Relaxed structures from a DFT study of these cases:
- trichloro(cyclopentadienyl)hafnium adsorbed on bare W(110)
- the reaction HfCpCl3 → Hf(C5H5)Cl2* + Cl* (HfCpCl3 = trichloro(cyclopentadienyl)hafnium) on bare W(110)
- the reaction HfCpCl3 → C5H4Cl3Hf* + H* (by C-H scission; HfCpCl3 = trichloro(cyclopentadienyl)hafnium) on bare W(110)

They can include metastable forms and reference structures, such as a clean host or a free molecule. Learned potentials proposed many of the starting structures, and made any amorphous part.

A slab (C5Cl3H5HfW64), relaxed in r2SCAN+rVV10 with the first 32 atoms held:
78
Lattice="10.9511 0 0 -3.6504 10.3248 0 0 0 27.5" pbc="T T F"
W 0.913 1.291 6
W 3.65 1.291 6
W 6.388 1.291 6
W 9.126 1.291 6
W 0 3.872 6
W 2.738 3.872 6
W 5.476 3.872 6
W 8.213 3.872 6
W -0.913 6.453 6
W 1.825 6.453 6
W 4.563 6.453 6
W 7.301 6.453 6
W -1.825 9.034 6
W 0.913 9.034 6
W 3.65 9.034 6
W 6.388 9.034 6
W 0 0 8.235
W 2.738 0 8.235
W 5.476 0 8.235
W 8.213 0 8.235
W -0.913 2.581 8.235
W 1.825 2.581 8.235
W 4.563 2.581 8.235
W 7.301 2.581 8.235
W -1.825 5.162 8.235
W 0.913 5.162 8.235
W 3.65 5.162 8.235
W 6.388 5.162 8.235
W -2.738 7.744 8.235
W 0 7.744 8.235
W 2.738 7.744 8.235
W 5.476 7.744 8.235
W 0.905 1.293 10.482
W 3.639 1.281 10.472
W 6.386 1.297 10.482
W 9.118 1.296 10.477
W 0.006 3.866 10.479
W 2.737 3.862 10.479
W 5.476 3.872 10.467
W 8.206 3.872 10.482
W -0.907 6.449 10.468
W 1.832 6.448 10.465
W 4.572 6.457 10.479
W 7.305 6.467 10.471
W -1.82 9.031 10.491
W 0.918 9.03 10.468
W 3.657 9.031 10.479
W 6.383 9.041 10.482
W 8.216 0.01 12.638
W 10.94 0.008 12.634
W 10.03 2.575 12.637
W -1.779 5.146 12.631
W 0.906 5.17 12.628
W -2.713 7.742 12.621
W 0.015 7.733 12.639
W 2.729 7.747 12.628
W -0.902 10.303 12.622
W 1.857 10.287 12.631
W 4.56 2.527 12.654
W 1.794 2.596 12.677
W 7.259 2.61 12.731
W 3.638 5.17 12.671
W 6.439 5.183 12.654
W 5.451 7.767 12.678
Cl 3.218 2.157 14.794
Cl 6.334 6.566 14.798
Hf 5.358 3.954 15.018
Cl 3.329 5.385 15.207
H 7.955 2.119 15.409
C 7.225 2.634 16.024
H 5.643 1.095 16.299
H 8.145 4.64 16.305
C 6.019 2.083 16.519
C 7.339 3.954 16.523
C 5.386 3.062 17.327
C 6.203 4.22 17.329
H 4.44 2.951 17.837
H 5.991 5.147 17.841

A slab (C5Cl3H5HfW64), relaxed in r2SCAN+rVV10 with the first 32 atoms held:
78
Lattice="10.9511 0 0 -3.6504 10.3248 0 0 0 27.5" pbc="T T F"
W 0.913 1.291 6
W 3.65 1.291 6
W 6.388 1.291 6
W 9.126 1.291 6
W 0 3.872 6
W 2.738 3.872 6
W 5.476 3.872 6
W 8.213 3.872 6
W -0.913 6.453 6
W 1.825 6.453 6
W 4.563 6.453 6
W 7.301 6.453 6
W -1.825 9.034 6
W 0.913 9.034 6
W 3.65 9.034 6
W 6.388 9.034 6
W 0 0 8.235
W 2.738 0 8.235
W 5.476 0 8.235
W 8.213 0 8.235
W -0.913 2.581 8.235
W 1.825 2.581 8.235
W 4.563 2.581 8.235
W 7.301 2.581 8.235
W -1.825 5.162 8.235
W 0.913 5.162 8.235
W 3.65 5.162 8.235
W 6.388 5.162 8.235
W -2.738 7.744 8.235
W 0 7.744 8.235
W 2.738 7.744 8.235
W 5.476 7.744 8.235
W 0.908 1.276 10.472
W 3.642 1.287 10.479
W 6.381 1.296 10.465
W 9.12 1.294 10.467
W 0.007 3.872 10.482
W 2.738 3.872 10.467
W 5.476 3.881 10.479
W 8.208 3.877 10.479
W -0.904 6.447 10.476
W 1.827 6.447 10.482
W 4.575 6.463 10.471
W 7.308 6.451 10.482
W -1.82 9.027 10.482
W 0.905 9.038 10.479
W 3.645 9.038 10.468
W 6.383 9.038 10.491
W 8.198 0.01 12.639
W 10.926 0.001 12.62
W 7.308 2.574 12.628
W 9.993 2.598 12.631
W -1.816 5.169 12.637
W -2.727 7.736 12.634
W -0.003 7.734 12.638
W 2.705 7.782 12.631
W 5.464 7.766 12.623
W 1.834 10.322 12.628
W 1.774 2.56 12.653
W 4.576 2.574 12.672
W 0.954 5.134 12.731
W 6.42 5.148 12.676
W 3.653 5.217 12.652
W -0.889 10.302 12.678
Cl 1.881 1.184 14.801
Cl 4.996 5.596 14.791
Hf 2.849 3.794 15.017
Cl 4.883 2.369 15.209
H 0.248 5.627 15.405
C 0.981 5.115 16.019
H 0.064 3.109 16.31
H 2.561 6.657 16.286
C 0.869 3.797 16.524
C 2.187 5.67 16.512
C 2.006 3.536 17.33
C 2.822 4.695 17.322
H 2.22 2.612 17.846
H 3.767 4.809 17.831

A slab (C5Cl3H5HfW64), relaxed in r2SCAN+rVV10 with the first 32 atoms held:
78
Lattice="10.9511 0 0 -3.6504 10.3248 0 0 0 27.5" pbc="T T F"
W 0.913 1.291 6
W 3.65 1.291 6
W 6.388 1.291 6
W 9.126 1.291 6
W 0 3.872 6
W 2.738 3.872 6
W 5.476 3.872 6
W 8.213 3.872 6
W -0.913 6.453 6
W 1.825 6.453 6
W 4.563 6.453 6
W 7.301 6.453 6
W -1.825 9.034 6
W 0.913 9.034 6
W 3.65 9.034 6
W 6.388 9.034 6
W 0 0 8.235
W 2.738 0 8.235
W 5.476 0 8.235
W 8.213 0 8.235
W -0.913 2.581 8.235
W 1.825 2.581 8.235
W 4.563 2.581 8.235
W 7.301 2.581 8.235
W -1.825 5.162 8.235
W 0.913 5.162 8.235
W 3.65 5.162 8.235
W 6.388 5.162 8.235
W -2.738 7.744 8.235
W 0 7.744 8.235
W 2.738 7.744 8.235
W 5.476 7.744 8.235
W 0.909 1.279 10.466
W 3.654 1.292 10.475
W 6.386 1.296 10.473
W 9.127 1.297 10.482
W 0.001 3.85 10.47
W 2.744 3.878 10.484
W 5.469 3.88 10.489
W 8.216 3.87 10.479
W -0.91 6.456 10.478
W 1.843 6.461 10.473
W 4.562 6.457 10.486
W 7.305 6.453 10.474
W -1.82 9.029 10.472
W 0.915 9.027 10.475
W 3.663 9.044 10.467
W 6.385 9.03 10.482
W 8.217 0.005 12.641
W 1.771 2.551 12.642
W 7.302 2.575 12.637
W -1.827 5.165 12.637
W 0.925 5.201 12.634
W 6.414 5.168 12.636
W -2.733 7.735 12.642
W 5.47 7.735 12.633
W -0.901 10.29 12.638
W 1.846 10.31 12.612
W 7.288 10.313 12.625
W 4.59 2.534 12.668
W -0.887 2.593 12.682
W 3.702 5.139 12.747
W 2.758 7.741 12.659
W -0.061 7.786 12.67
Cl 1.219 6.933 14.611
Cl 3.046 1.898 14.759
Hf 1.543 4.002 15.092
Cl 3.752 5.107 15.326
H 9.645 2.594 15.54
H -1.174 5.235 16.029
C -0.548 3.095 16.13
C -0.485 4.488 16.397
H 0.76 1.418 16.772
C 0.525 2.472 16.805
C 0.627 4.717 17.252
C 1.252 3.47 17.501
H 0.945 5.675 17.637
H 2.137 3.312 18.1

A slab (C5Cl3H5HfW64), relaxed in r2SCAN+rVV10 with the first 32 atoms held:
78
Lattice="10.9511 0 0 -3.6504 10.3248 0 0 0 27.5" pbc="T T F"
W 0.913 1.291 6
W 3.65 1.291 6
W 6.388 1.291 6
W 9.126 1.291 6
W 0 3.872 6
W 2.738 3.872 6
W 5.476 3.872 6
W 8.213 3.872 6
W -0.913 6.453 6
W 1.825 6.453 6
W 4.563 6.453 6
W 7.301 6.453 6
W -1.825 9.034 6
W 0.913 9.034 6
W 3.65 9.034 6
W 6.388 9.034 6
W 0 0 8.235
W 2.738 0 8.235
W 5.476 0 8.235
W 8.213 0 8.235
W -0.913 2.581 8.235
W 1.825 2.581 8.235
W 4.563 2.581 8.235
W 7.301 2.581 8.235
W -1.825 5.162 8.235
W 0.913 5.162 8.235
W 3.65 5.162 8.235
W 6.388 5.162 8.235
W -2.738 7.744 8.235
W 0 7.744 8.235
W 2.738 7.744 8.235
W 5.476 7.744 8.235
W 0.921 1.287 10.481
W 3.658 1.285 10.471
W 6.392 1.283 10.478
W 9.137 1.298 10.466
W -0.014 3.871 10.476
W 2.735 3.871 10.485
W 5.476 3.872 10.469
W 8.207 3.879 10.463
W 1.815 6.439 10.479
W -0.914 6.452 10.476
W 4.554 6.452 10.483
W 7.29 6.46 10.47
W -1.834 9.04 10.481
W 0.917 9.033 10.485
W 3.651 9.033 10.472
W 6.387 9.042 10.486
W 2.747 0.009 12.641
W 8.228 0.069 12.643
W -0.909 2.619 12.595
W 1.834 2.568 12.628
W 4.56 2.561 12.631
W 7.277 2.624 12.627
W 3.695 5.102 12.644
W -1.823 5.183 12.636
W 6.393 5.152 12.629
W 8.205 7.74 12.629
W -0.059 7.793 12.636
W 0.894 5.188 12.667
W 2.699 7.737 12.683
W 5.455 7.715 12.707
W -3.632 10.31 12.69
W 1.866 10.3 12.723
Cl 2.407 5.986 14.581
Cl 9.506 0.379 14.872
Hf 3.785 9.098 15.021
Cl 5.57 7.414 15.259
H 4.879 0.598 15.526
H 0.898 8.305 16
C 1.893 10.294 16.106
C 1.711 8.912 16.37
H 7.137 1.384 16.748
C 6.718 0.389 16.775
C 2.778 8.481 17.196
C 3.617 9.596 17.449
H 2.935 7.476 17.558
H 4.525 9.587 18.034

A slab (C5Cl3H5HfW64), relaxed in r2SCAN+rVV10 with the first 32 atoms held:
78
Lattice="10.9511 0 0 -3.6504 10.3248 0 0 0 27.5" pbc="T T F"
W 0.913 1.291 6
W 3.65 1.291 6
W 6.388 1.291 6
W 9.126 1.291 6
W 0 3.872 6
W 2.738 3.872 6
W 5.476 3.872 6
W 8.213 3.872 6
W -0.913 6.453 6
W 1.825 6.453 6
W 4.563 6.453 6
W 7.301 6.453 6
W -1.825 9.034 6
W 0.913 9.034 6
W 3.65 9.034 6
W 6.388 9.034 6
W 0 0 8.235
W 2.738 0 8.235
W 5.476 0 8.235
W 8.213 0 8.235
W -0.913 2.581 8.235
W 1.825 2.581 8.235
W 4.563 2.581 8.235
W 7.301 2.581 8.235
W -1.825 5.162 8.235
W 0.913 5.162 8.235
W 3.65 5.162 8.235
W 6.388 5.162 8.235
W -2.738 7.744 8.235
W 0 7.744 8.235
W 2.738 7.744 8.235
W 5.476 7.744 8.235
W 5.486 3.887 10.445
W 0.931 1.279 10.486
W 3.647 1.286 10.484
W 6.388 1.298 10.468
W 9.129 1.291 10.479
W 0.013 3.86 10.484
W 2.745 3.874 10.468
W 8.222 3.868 10.475
W -0.909 6.446 10.47
W 1.824 6.456 10.479
W 4.557 6.46 10.475
W 7.304 6.458 10.479
W -1.827 9.031 10.467
W 0.896 9.048 10.485
W 3.635 9.043 10.485
W 6.381 9.035 10.471
W 4.596 2.629 12.62
W 7.311 2.586 12.638
W 10.023 2.581 12.632
W 6.378 5.147 12.617
W 9.126 5.145 12.643
W 0.903 5.168 12.628
W 3.651 5.173 12.637
W -0.01 7.707 12.615
W 2.743 7.73 12.632
W 5.459 7.738 12.643
W 8.193 7.715 12.607
W 4.571 10.318 12.628
W 7.269 10.302 12.614
W 5.471 0.029 12.746
W 1.855 2.587 12.745
W -0.941 10.284 12.734
Hf 3.96 1.726 15.193
Cl 1.518 2.697 15.171
Cl -1.156 9.979 15.206
Cl 2.037 10.071 15.172
H 5.809 4.345 15.644
C 5.296 3.619 16.254
H 6.827 2.03 16.519
H 3.286 4.528 16.518
C 5.836 2.403 16.726
C 3.97 3.72 16.725
C 4.848 1.761 17.519
C 3.695 2.574 17.518
H 4.955 0.808 18.015
H 2.761 2.355 18.014

A slab (C5Cl3H5HfW64), relaxed in r2SCAN+rVV10 with the first 32 atoms held:
78
Lattice="10.9511 0 0 -3.6504 10.3248 0 0 0 27.5" pbc="T T F"
W 0.913 1.291 6
W 3.65 1.291 6
W 6.388 1.291 6
W 9.126 1.291 6
W 0 3.872 6
W 2.738 3.872 6
W 5.476 3.872 6
W 8.213 3.872 6
W -0.913 6.453 6
W 1.825 6.453 6
W 4.563 6.453 6
W 7.301 6.453 6
W -1.825 9.034 6
W 0.913 9.034 6
W 3.65 9.034 6
W 6.388 9.034 6
W 0 0 8.235
W 2.738 0 8.235
W 5.476 0 8.235
W 8.213 0 8.235
W -0.913 2.581 8.235
W 1.825 2.581 8.235
W 4.563 2.581 8.235
W 7.301 2.581 8.235
W -1.825 5.162 8.235
W 0.913 5.162 8.235
W 3.65 5.162 8.235
W 6.388 5.162 8.235
W -2.738 7.744 8.235
W 0 7.744 8.235
W 2.738 7.744 8.235
W 5.476 7.744 8.235
W 0.913 1.283 10.486
W 3.65 1.292 10.472
W 6.384 1.291 10.486
W 9.134 1.286 10.481
W 0.011 3.865 10.47
W 2.747 3.872 10.483
W 5.485 3.885 10.478
W 8.215 3.873 10.476
W -0.906 6.446 10.463
W 1.825 6.453 10.469
W 4.566 6.454 10.485
W 7.314 6.454 10.476
W -1.836 9.026 10.465
W 0.909 9.041 10.477
W 3.643 9.04 10.472
W 6.38 9.038 10.481
W 7.359 2.534 12.637
W -0.904 2.586 12.629
W 9.124 5.143 12.636
W 0.908 5.172 12.629
W 3.606 5.222 12.644
W 0.026 7.701 12.626
W 8.211 7.706 12.596
W 2.742 7.764 12.63
W 5.467 7.757 12.627
W -0.927 10.255 12.639
W 4.554 10.316 12.64
W 5.436 0.025 12.725
W 10.932 0.015 12.689
W 1.845 2.608 12.709
W 4.604 2.588 12.683
W 6.407 5.138 12.668
Cl 4.889 4.342 14.581
Cl -2.203 9.931 14.867
Hf 3.524 1.215 15.018
Cl 1.739 2.897 15.265
H 2.536 9.837 15.475
C 5.473 0.071 16.07
H 6.346 2.118 16.086
C 5.567 1.444 16.41
H 0.309 8.855 16.603
C 0.665 9.871 16.694
C 4.464 1.766 17.238
C 3.689 0.591 17.415
H 4.242 2.739 17.653
H 2.774 0.513 17.983

A slab (C5Cl3H5HfW64), relaxed in r2SCAN+rVV10 with the first 32 atoms held:
78
Lattice="10.9511 0 0 -3.6504 10.3248 0 0 0 27.5" pbc="T T F"
W 0.913 1.291 6
W 3.65 1.291 6
W 6.388 1.291 6
W 9.126 1.291 6
W 0 3.872 6
W 2.738 3.872 6
W 5.476 3.872 6
W 8.213 3.872 6
W -0.913 6.453 6
W 1.825 6.453 6
W 4.563 6.453 6
W 7.301 6.453 6
W -1.825 9.034 6
W 0.913 9.034 6
W 3.65 9.034 6
W 6.388 9.034 6
W 0 0 8.235
W 2.738 0 8.235
W 5.476 0 8.235
W 8.213 0 8.235
W -0.913 2.581 8.235
W 1.825 2.581 8.235
W 4.563 2.581 8.235
W 7.301 2.581 8.235
W -1.825 5.162 8.235
W 0.913 5.162 8.235
W 3.65 5.162 8.235
W 6.388 5.162 8.235
W -2.738 7.744 8.235
W 0 7.744 8.235
W 2.738 7.744 8.235
W 5.476 7.744 8.235
W 0.921 1.287 10.481
W 3.658 1.285 10.47
W 6.392 1.284 10.477
W 9.138 1.298 10.464
W -0.014 3.871 10.475
W 2.735 3.87 10.485
W 5.475 3.872 10.469
W 8.207 3.879 10.462
W 1.816 6.439 10.478
W -0.914 6.452 10.475
W 4.554 6.452 10.482
W 7.29 6.46 10.469
W -1.833 9.04 10.48
W 0.918 9.033 10.485
W 3.651 9.032 10.471
W 6.388 9.042 10.485
W 2.748 0.008 12.639
W 8.229 0.07 12.638
W -0.911 2.618 12.595
W 1.834 2.568 12.627
W 4.559 2.561 12.63
W 7.275 2.624 12.626
W 3.695 5.102 12.644
W -1.823 5.182 12.636
W 6.394 5.152 12.628
W 8.206 7.739 12.628
W -0.059 7.791 12.635
W 0.895 5.188 12.666
W 2.7 7.737 12.684
W 5.456 7.716 12.708
W -3.629 10.309 12.689
W 1.865 10.3 12.724
Cl 2.41 5.981 14.582
Cl 9.521 0.398 14.858
Hf 3.788 9.112 15.015
Cl 5.573 7.431 15.264
H 4.789 0.496 15.479
H 0.965 8.216 16.089
C 1.849 10.259 16.076
C 1.749 8.885 16.412
H 7.02 1.468 16.611
C 6.659 0.453 16.7
C 2.853 8.556 17.237
C 3.633 9.728 17.415
H 3.072 7.581 17.648
H 4.55 9.8 17.98
